Relaxed surfaces of Hf2TaV3O14 (R-3)

Miller indices refer to the conventional cell with roughly a = 12.7 Å, c = 15.5 Å. A slab's termination, or an adsorbate's site, needn't be the most stable one. Unless it was free, the lattice is the bulk crystal's, which may come from another functional.

A (10-11) slab (4 Hf, 28 O, 2 Ta and 6 V atoms), relaxed in r2SCAN+U with the first 16 atoms held:
40
Lattice="8.9354 0 0 -0.006 8.9354 0 0 0 24.9263" pbc="T T F"
O 7.087 8.142 9.401
O 6.249 3.64 9.53
O 8.358 1.83 9.618
O 5.028 6.3 9.597
V 7.899 3.441 9.857
V 5.475 7.903 9.859
O 3.421 4.015 10.518
O 0.774 8.358 10.668
O 8.159 3.888 11.46
O 5.275 8.229 11.509
Ta 3.374 3.376 12.215
O 4.013 1.678 12.262
V 1.012 7.9 12.279
O 0.686 6.25 12.478
O 2.615 8.161 12.727
O 1.675 3.422 12.853
O 0.696 5.102 6.307
O 3.676 0.541 6.38
V 3.428 1.051 7.848
V 1.002 5.526 7.79
O 4.004 2.701 7.972
O 0.488 7.181 8.001
O 2.729 5.314 8.088
O 1.731 0.865 8.243
Hf 4.329 4.439 8.885
O 8.9 4.466 8.875
O 4.433 0.018 8.975
Hf 0.093 8.886 8.965
Hf 8.816 4.395 13.2
Hf 4.565 8.843 13.182
O 8.889 8.874 13.236
O 4.476 4.422 13.294
O 6.172 0.835 13.911
O 8.313 2.7 14.131
O 7.347 5.397 14.072
V 7.862 1.03 14.308
O 4.839 7.267 14.354
Ta 5.511 5.519 14.52
O 8.106 0.591 15.799
O 5.243 4.947 16.122

A (10-11) slab with H added as an adsorbate (1 H, 4 Hf, 28 O, 2 Ta and 6 V atoms, net moment 1 μB), relaxed in r2SCAN+U with the first 12 atoms held:
41
Lattice="8.9354 0 0 -0.006 8.9354 0 0 0 24.9263" pbc="T T F"
O 0.696 5.102 6.306
O 3.676 0.541 6.379
V 3.428 1.051 7.847
V 1.002 5.526 7.789
O 4.004 2.701 7.971
O 0.488 7.181 8
O 2.729 5.314 8.087
O 1.731 0.865 8.242
Hf 4.329 4.439 8.884
O 8.9 4.466 8.874
O 4.433 0.018 8.974
Hf 0.093 8.886 8.964
O 5.231 6.269 8.948
O 6.262 3.729 9.023
O 7.062 8.29 8.966
O 8.224 1.832 9.367
V 5.563 7.818 9.53
V 7.788 3.431 9.634
O 0.625 8.347 10.744
O 3.777 4.118 10.76
O 7.79 3.827 11.336
O 5.476 7.845 11.272
O 3.885 1.597 12.354
Ta 3.422 3.35 12.401
V 0.979 7.816 12.408
O 0.598 6.119 12.717
O 2.7 8.031 12.737
O 1.649 3.5 12.759
Hf 4.611 8.649 12.835
Hf 8.698 4.296 12.987
O 8.917 8.856 13.435
O 6.147 0.705 13.66
O 4.401 4.236 13.771
O 7.181 5.283 14.032
O 8.238 2.689 14.078
O 4.923 7.143 14.216
V 7.774 0.991 14.283
Ta 5.51 5.491 14.663
O 7.8 0.62 15.827
O 5.411 5.263 16.522
H 6.009 5.006 17.226

A (10-11) slab with H added as an adsorbate (1 H, 4 Hf, 28 O, 2 Ta and 6 V atoms, net moment 1 μB), relaxed in r2SCAN+U with the first 12 atoms held:
41
Lattice="8.9354 0 0 -0.006 8.9354 0 0 0 24.9263" pbc="T T F"
O 5.243 4.947 6.306
O 8.106 0.591 6.628
Ta 5.511 5.519 7.907
V 7.862 1.03 8.119
O 4.839 7.267 8.074
O 8.313 2.7 8.297
O 7.347 5.397 8.355
O 6.172 0.835 8.516
O 4.476 4.422 9.134
Hf 8.816 4.395 9.227
Hf 4.565 8.843 9.246
O 8.889 8.874 9.192
O 2.581 8.314 9.162
O 1.715 3.559 9.479
O 0.838 6.219 9.593
V 1.133 7.865 9.864
O 3.88 1.663 10.067
Ta 3.379 3.401 10.179
O 5.205 8.085 10.943
O 8.091 4.014 11.031
O 1.135 8.254 11.56
O 3.519 4.061 11.923
V 7.957 3.601 12.711
V 5.622 7.988 12.651
O 8.415 1.982 12.935
O 7.273 8.359 12.864
Hf 0.312 0.038 13.169
O 6.365 3.878 13.212
O 5.219 6.433 13.243
O 4.666 0.234 13.49
O 0.105 4.633 13.589
Hf 4.382 4.571 13.578
O 1.937 1 13.867
O 0.627 7.411 14.347
O 2.794 5.468 14.399
V 3.542 1.203 14.496
O 4.111 2.837 14.566
V 1.083 5.747 14.656
O 3.556 0.456 16.104
O 0.743 5.415 16.158
H 3.605 8.433 16.21

A (10-11) slab with H added as an adsorbate (1 H, 4 Hf, 28 O, 2 Ta and 6 V atoms, net moment 1 μB), relaxed in r2SCAN+U with the first 12 atoms held:
41
Lattice="8.9354 0 0 -0.006 8.9354 0 0 0 24.9263" pbc="T T F"
O 5.243 4.947 6.306
O 8.106 0.591 6.628
Ta 5.511 5.519 7.907
V 7.862 1.03 8.119
O 4.839 7.267 8.074
O 8.313 2.7 8.297
O 7.347 5.397 8.355
O 6.172 0.835 8.516
O 4.476 4.422 9.134
Hf 8.816 4.395 9.227
Hf 4.565 8.843 9.246
O 8.889 8.874 9.192
O 2.583 8.296 9.174
O 1.712 3.576 9.554
O 0.826 6.221 9.599
V 1.13 7.865 9.873
O 3.867 1.661 10.042
Ta 3.396 3.401 10.2
O 5.234 8.12 10.939
O 8.055 4.01 11.022
O 1.15 8.247 11.57
O 3.603 4.006 11.959
V 5.654 8.04 12.636
V 7.968 3.552 12.696
O 8.461 1.948 12.875
O 7.315 8.338 12.974
O 5.228 6.431 13.242
Hf 0.327 8.922 13.205
O 6.374 3.775 13.262
O 4.694 0.304 13.471
O 0.121 4.578 13.564
Hf 4.479 4.647 13.563
O 1.91 0.989 13.971
O 0.686 7.33 14.34
O 2.819 5.369 14.418
V 3.535 1.075 14.59
V 1.111 5.668 14.657
O 4.08 2.936 14.849
H 3.673 3.217 15.681
O 3.655 0.433 16.027
O 0.745 5.312 16.149

A (10-11) slab with H added as an adsorbate (1 H, 4 Hf, 28 O, 2 Ta and 6 V atoms, net moment 1 μB), relaxed in r2SCAN+U with the first 12 atoms held:
41
Lattice="8.9354 0 0 -0.006 8.9354 0 0 0 24.9263" pbc="T T F"
O 5.243 4.947 6.306
O 8.106 0.591 6.628
Ta 5.511 5.519 7.907
V 7.862 1.03 8.119
O 4.839 7.267 8.074
O 8.313 2.7 8.297
O 7.347 5.397 8.355
O 6.172 0.835 8.516
O 4.476 4.422 9.134
Hf 8.816 4.395 9.227
Hf 4.565 8.843 9.246
O 8.889 8.874 9.192
O 2.586 8.316 9.185
O 1.725 3.557 9.428
O 0.843 6.227 9.6
V 1.129 7.869 9.875
O 3.885 1.657 10.071
Ta 3.37 3.397 10.164
O 5.212 8.065 10.95
O 8.129 4.031 11.027
O 1.118 8.256 11.576
O 3.478 4.074 11.903
V 5.602 7.988 12.641
V 7.929 3.587 12.719
O 8.396 1.949 12.926
O 7.244 8.312 12.87
Hf 0.295 0.057 13.174
O 6.312 3.898 13.173
O 5.193 6.457 13.241
O 4.682 0.258 13.459
Hf 4.363 4.549 13.557
O 0.06 4.62 13.632
O 1.918 0.984 13.903
O 2.747 5.467 14.366
O 0.55 7.4 14.359
V 3.531 1.189 14.527
O 4.036 2.865 14.56
V 1.059 5.759 14.597
O 3.603 0.591 15.986
O 0.628 5.283 16.259
H 1.051 5.781 16.97

A (10-11) slab (4 Hf, 28 O, 2 Ta and 6 V atoms), relaxed in r2SCAN+U with the first 12 atoms held:
40
Lattice="8.9354 0 0 -0.006 8.9354 0 0 0 24.9263" pbc="T T F"
O 5.243 4.947 6.306
O 8.106 0.591 6.628
Ta 5.511 5.519 7.907
V 7.862 1.03 8.119
O 4.839 7.267 8.074
O 8.313 2.7 8.297
O 7.347 5.397 8.355
O 6.172 0.835 8.516
O 4.476 4.422 9.134
Hf 8.816 4.395 9.227
Hf 4.565 8.843 9.246
O 8.889 8.874 9.192
O 2.586 8.293 9.211
O 1.722 3.57 9.447
O 0.817 6.226 9.638
V 1.12 7.87 9.897
O 3.878 1.658 10.063
Ta 3.375 3.401 10.173
O 5.228 8.074 10.943
O 8.093 3.996 11.022
O 1.103 8.281 11.586
O 3.501 4.073 11.907
V 5.608 8 12.64
V 7.925 3.607 12.71
O 7.244 8.344 12.875
O 8.363 1.982 12.96
Hf 0.299 0.067 13.207
O 6.329 3.898 13.179
O 5.223 6.459 13.23
O 4.672 0.257 13.449
O 0.056 4.645 13.587
Hf 4.341 4.582 13.581
O 1.915 1.027 13.888
O 2.747 5.503 14.337
O 0.559 7.426 14.367
V 3.533 1.21 14.519
O 4.055 2.881 14.557
V 1.046 5.766 14.652
O 3.596 0.609 15.971
O 0.739 5.401 16.15
